Relaxed structures: Fm-3m Al(110) on Pnma BaCl2(001)

10 cells of Al(110) on 3 of BaCl2(001), with [001] along [100]; the film is strained by +0.4% and −1.7% in the plane and +0.9% along its normal. The learned potential PET-MAD placed the film on the substrate, for up to three pairs of terminations. DFT then relaxed up to 6 Å on each side of the interface, with the rest of the substrate held and the rest of the film rigid, and the same atoms of each slab alone.

The interface (Al90Ba24Cl48), relaxed in r2SCAN+rVV10:
162
Lattice="0 7.8231 0 -14.1229 0 0 0 0 44.8" pbc="T T F"
Cl -10.596 7.705 6.885
Cl -5.889 7.705 6.885
Cl -1.181 7.705 6.885
Cl -12.953 2.825 7.625
Cl -8.245 2.825 7.625
Cl -3.538 2.825 7.625
Ba -12.951 5.918 7.564
Ba -8.244 5.918 7.564
Ba -3.536 5.918 7.564
Cl -10.595 4.966 9.193
Cl -5.888 4.966 9.193
Cl -1.18 4.966 9.193
Ba -10.606 1.917 9.477
Ba -5.898 1.917 9.477
Ba -1.19 1.917 9.477
Cl -12.951 7.586 10.139
Cl -8.244 7.586 10.139
Cl -3.536 7.586 10.139
Cl -12.944 3.673 11.574
Cl -8.236 3.673 11.574
Cl -3.529 3.673 11.574
Ba -10.592 5.859 12.086
Ba -5.885 5.859 12.086
Ba -1.177 5.859 12.086
Cl -10.592 1.125 12.554
Cl -5.885 1.125 12.554
Cl -1.177 1.125 12.554
Cl -12.946 6.699 13.857
Cl -8.238 6.699 13.857
Cl -3.531 6.699 13.857
Ba -12.946 1.964 14.325
Ba -8.238 1.964 14.325
Ba -3.531 1.964 14.325
Cl -10.592 4.143 14.82
Cl -5.885 4.143 14.82
Cl -1.177 4.143 14.82
Cl -10.592 0.231 16.302
Cl -5.885 0.231 16.302
Cl -1.177 0.231 16.302
Ba -12.946 5.876 16.797
Ba -8.238 5.876 16.797
Ba -3.531 5.876 16.797
Cl -12.946 2.787 17.265
Cl -8.238 2.787 17.265
Cl -3.531 2.787 17.265
Cl -10.592 5.036 18.568
Cl -5.885 5.036 18.568
Cl -1.177 5.036 18.568
Ba -10.592 1.947 19.036
Ba -5.885 1.947 19.036
Ba -1.177 1.947 19.036
Cl -12.944 7.588 19.549
Cl -8.213 7.588 19.544
Cl -3.554 7.588 19.543
Cl -12.94 3.59 20.936
Cl -8.226 3.66 21.024
Cl -3.531 3.659 21.022
Ba -10.58 5.833 21.53
Ba -1.174 5.831 21.531
Ba -5.877 5.902 21.538
Cl -1.222 1.048 21.947
Cl -10.533 1.051 21.949
Cl -5.879 1.117 22.011
Cl -12.938 6.581 23.334
Cl -8.246 6.628 23.407
Cl -3.509 6.628 23.406
Ba -12.939 1.777 23.58
Ba -8.253 1.927 23.702
Ba -3.502 1.926 23.7
Cl -10.786 3.904 24.103
Cl -0.97 3.902 24.099
Cl -5.875 3.962 24.15
Al -11.473 4.144 26.549
Al -5.867 0.186 26.646
Al -5.868 4.144 26.573
Al -0.263 4.144 26.552
Al -8.693 0.132 26.747
Al -3.041 0.132 26.746
Al -11.502 0.17 26.669
Al -0.232 0.169 26.671
Al -8.661 4.168 26.785
Al -3.074 4.168 26.785
Al -12.929 2.206 27.875
Al -10.109 2.186 27.953
Al -7.268 2.171 27.961
Al -4.467 2.171 27.96
Al -1.626 2.186 27.954
Al -12.928 6.025 27.95
Al -10.131 6.042 28.023
Al -1.604 6.042 28.023
Al -7.248 6.061 28.037
Al -4.487 6.062 28.037
Al -11.532 0.226 29.439
Al -0.202 0.226 29.44
Al -8.696 0.219 29.487
Al -5.867 0.231 29.456
Al -3.039 0.219 29.486
Al -11.536 4.099 29.463
Al -8.688 4.104 29.507
Al -5.867 4.098 29.489
Al -3.047 4.104 29.507
Al -0.198 4.099 29.463
Al -12.928 2.154 30.876
Al -10.113 2.155 30.877
Al -7.281 2.152 30.888
Al -4.453 2.152 30.888
Al -1.621 2.155 30.877
Al -12.928 6.086 30.864
Al -10.112 6.084 30.877
Al -7.281 6.087 30.883
Al -4.452 6.087 30.883
Al -1.622 6.084 30.877
Al -11.516 0.206 32.316
Al -8.691 0.206 32.316
Al -5.867 0.206 32.316
Al -3.042 0.206 32.316
Al -0.218 0.206 32.316
Al -11.516 4.118 32.316
Al -8.691 4.118 32.316
Al -5.867 4.118 32.316
Al -3.042 4.118 32.316
Al -0.218 4.118 32.316
Al -12.926 2.16 33.76
Al -10.102 2.16 33.76
Al -7.277 2.16 33.76
Al -4.453 2.16 33.76
Al -1.628 2.16 33.76
Al -12.926 6.072 33.76
Al -10.102 6.072 33.76
Al -7.277 6.072 33.76
Al -4.453 6.072 33.76
Al -1.628 6.072 33.76
Al -11.514 0.205 35.146
Al -8.69 0.205 35.146
Al -5.865 0.205 35.146
Al -3.041 0.205 35.146
Al -0.216 0.205 35.146
Al -11.514 4.117 35.146
Al -8.69 4.117 35.146
Al -5.865 4.117 35.146
Al -3.041 4.117 35.146
Al -0.216 4.117 35.146
Al -12.927 2.161 36.616
Al -10.102 2.161 36.616
Al -7.278 2.161 36.616
Al -4.453 2.161 36.616
Al -1.629 2.161 36.616
Al -12.927 6.073 36.616
Al -10.102 6.073 36.616
Al -7.278 6.073 36.616
Al -4.453 6.073 36.616
Al -1.629 6.073 36.616
Al -11.514 0.207 37.957
Al -8.689 0.207 37.957
Al -5.865 0.207 37.957
Al -3.04 0.207 37.957
Al -0.215 0.207 37.957
Al -11.514 4.118 37.957
Al -8.689 4.118 37.957
Al -5.865 4.118 37.957
Al -3.04 4.118 37.957
Al -0.215 4.118 37.957

The strained slab of Fm-3m Al(110) alone (Al90), relaxed in r2SCAN+rVV10:
90
Lattice="0 7.8231 0 -14.1229 0 0 0 0 25.6" pbc="T T F"
Al -11.512 0.211 7.167
Al -8.688 0.212 7.168
Al -5.864 0.212 7.167
Al -3.039 0.211 7.168
Al -0.215 0.211 7.168
Al -11.512 4.123 7.167
Al -8.687 4.123 7.168
Al -5.864 4.122 7.167
Al -3.04 4.123 7.168
Al -0.214 4.124 7.166
Al -12.925 2.169 8.508
Al -10.101 2.169 8.509
Al -7.276 2.169 8.51
Al -4.451 2.17 8.509
Al -1.626 2.169 8.509
Al -12.925 6.081 8.509
Al -10.1 6.081 8.509
Al -7.276 6.081 8.508
Al -4.452 6.081 8.507
Al -1.627 6.081 8.509
Al -11.514 0.213 9.972
Al -8.69 0.213 9.972
Al -5.865 0.213 9.971
Al -3.04 0.213 9.972
Al -0.215 0.214 9.972
Al -11.514 4.125 9.971
Al -8.69 4.125 9.972
Al -5.865 4.126 9.971
Al -3.04 4.125 9.971
Al -0.216 4.125 9.971
Al -12.928 2.17 11.362
Al -10.102 2.17 11.362
Al -7.278 2.17 11.362
Al -4.453 2.17 11.362
Al -1.629 2.17 11.362
Al -12.927 6.082 11.362
Al -10.103 6.082 11.362
Al -7.278 6.082 11.362
Al -4.453 6.082 11.362
Al -1.629 6.082 11.362
Al -11.516 0.215 12.793
Al -8.692 0.215 12.793
Al -5.867 0.215 12.793
Al -3.043 0.215 12.793
Al -0.218 0.215 12.793
Al -11.516 4.127 12.793
Al -8.692 4.127 12.793
Al -5.867 4.127 12.793
Al -3.043 4.127 12.793
Al -0.218 4.127 12.793
Al -12.927 2.169 14.237
Al -10.102 2.169 14.237
Al -7.278 2.169 14.237
Al -4.453 2.169 14.237
Al -1.629 2.169 14.237
Al -12.927 6.081 14.237
Al -10.102 6.081 14.237
Al -7.278 6.081 14.237
Al -4.453 6.081 14.237
Al -1.629 6.081 14.237
Al -11.515 0.215 15.623
Al -8.69 0.215 15.623
Al -5.866 0.215 15.623
Al -3.041 0.215 15.623
Al -0.216 0.215 15.623
Al -11.515 4.126 15.623
Al -8.69 4.126 15.623
Al -5.866 4.126 15.623
Al -3.041 4.126 15.623
Al -0.216 4.126 15.623
Al -12.927 2.17 17.093
Al -10.103 2.17 17.093
Al -7.278 2.17 17.093
Al -4.454 2.17 17.093
Al -1.629 2.17 17.093
Al -12.927 6.082 17.093
Al -10.103 6.082 17.093
Al -7.278 6.082 17.093
Al -4.454 6.082 17.093
Al -1.629 6.082 17.093
Al -11.514 0.216 18.434
Al -8.69 0.216 18.434
Al -5.865 0.216 18.434
Al -3.041 0.216 18.434
Al -0.216 0.216 18.434
Al -11.514 4.127 18.434
Al -8.69 4.127 18.434
Al -5.865 4.127 18.434
Al -3.041 4.127 18.434
Al -0.216 4.127 18.434
